Relaxed structures: TeO2 on ZrNBr

In the stack, the two sheets are strained by up to about 3% to share a cell.

The stack (Br20N20O32Te16Zr20), relaxed in r2SCAN+rVV10:
108
Lattice="7.4535 0 0 -1.4368 15.4942 0 0 0 27.6593" pbc="T T F"
Br 1.901 1.043 7.003
Br 5.628 1.043 7.004
Br 0.122 4.142 7.004
Br 3.849 4.141 7.004
Br 2.071 7.242 7.004
Br 5.798 7.241 7.005
Br 0.292 10.339 7.004
Br 4.019 10.339 7.004
Br 2.242 13.438 7.002
Br 5.968 13.438 7.003
Zr 0 0 8.98
Zr 3.729 0.001 8.979
Zr 1.95 3.102 8.979
Zr 5.677 3.1 8.981
Zr 0.173 6.201 8.982
Zr 3.901 6.201 8.981
Zr 2.12 9.3 8.981
Zr 5.846 9.298 8.982
Zr 0.341 12.397 8.98
Zr 4.069 12.396 8.98
N 0.072 2.089 9.415
N 3.798 2.091 9.415
N 2.022 5.192 9.417
N 5.749 5.187 9.417
N 0.242 8.287 9.418
N 3.968 8.287 9.418
N 2.191 11.388 9.416
N 5.919 11.383 9.417
N 0.414 14.486 9.415
N 4.14 14.483 9.415
N 1.931 3.079 11.136
N 5.66 3.074 11.142
N 0.153 6.173 11.142
N 3.886 6.174 11.142
N 2.103 9.275 11.138
N 5.828 9.271 11.144
N 0.323 12.372 11.137
N 4.056 12.369 11.14
N 2.277 15.47 11.136
N 5.998 15.469 11.139
Zr 0.057 2.061 11.571
Zr 3.779 2.063 11.572
Zr 2.006 5.165 11.575
Zr 5.731 5.161 11.577
Zr 0.227 8.263 11.578
Zr 3.95 8.263 11.578
Zr 2.174 11.361 11.577
Zr 5.903 11.358 11.578
Zr 0.398 14.459 11.572
Zr 4.122 14.456 11.574
Br 1.884 1.021 13.53
Br 3.829 4.119 13.55
Br 2.045 7.224 13.541
Br 2.223 13.417 13.539
Br 5.604 1.021 13.563
Br 0.11 4.118 13.555
Br 5.775 7.216 13.569
Br 0.273 10.325 13.555
Br 3.997 10.322 13.567
Br 5.952 13.425 13.559
O 1.637 1.09 16.697
O 6.65 2.584 16.709
O 5.004 4.954 16.67
O 2.566 6.452 16.723
O 0.919 8.822 16.664
O 5.931 10.33 16.706
O 4.283 12.698 16.661
O 1.839 14.207 16.726
Te 3.476 0.548 17.217
Te 6.84 4.42 17.213
Te 2.759 8.291 17.211
Te 6.123 12.165 17.208
Te 7.29 0.744 17.261
Te 3.206 4.614 17.259
Te 6.576 8.49 17.256
Te 2.488 12.363 17.254
O 5.224 0.043 18.349
O 3.878 2.854 18.308
O -0.211 6.73 18.308
O 4.505 7.79 18.349
O 3.157 10.603 18.303
O 0.42 11.662 18.347
O -0.931 14.478 18.308
O 1.138 3.915 18.351
O 2.858 0.301 19
O 0.108 1.354 19.038
O 6.221 4.171 18.996
O 3.484 5.225 19.036
O 2.137 8.049 18.993
O -0.602 9.103 19.032
O 5.502 11.919 18.991
O 2.765 12.973 19.03
Te 4.149 3.469 20.086
Te 0.516 3.67 20.132
Te 0.062 7.343 20.084
Te 3.883 7.545 20.131
Te 3.429 11.217 20.081
Te -0.202 11.417 20.129
Te -0.657 15.09 20.085
Te 3.165 15.291 20.133
O 4.79 1.629 20.638
O 0.703 5.504 20.636
O 4.071 9.377 20.635
O -0.015 13.25 20.635
O 2.353 3.137 20.677
O 5.72 7.012 20.677
O 1.635 10.885 20.676
O 5.002 14.757 20.678
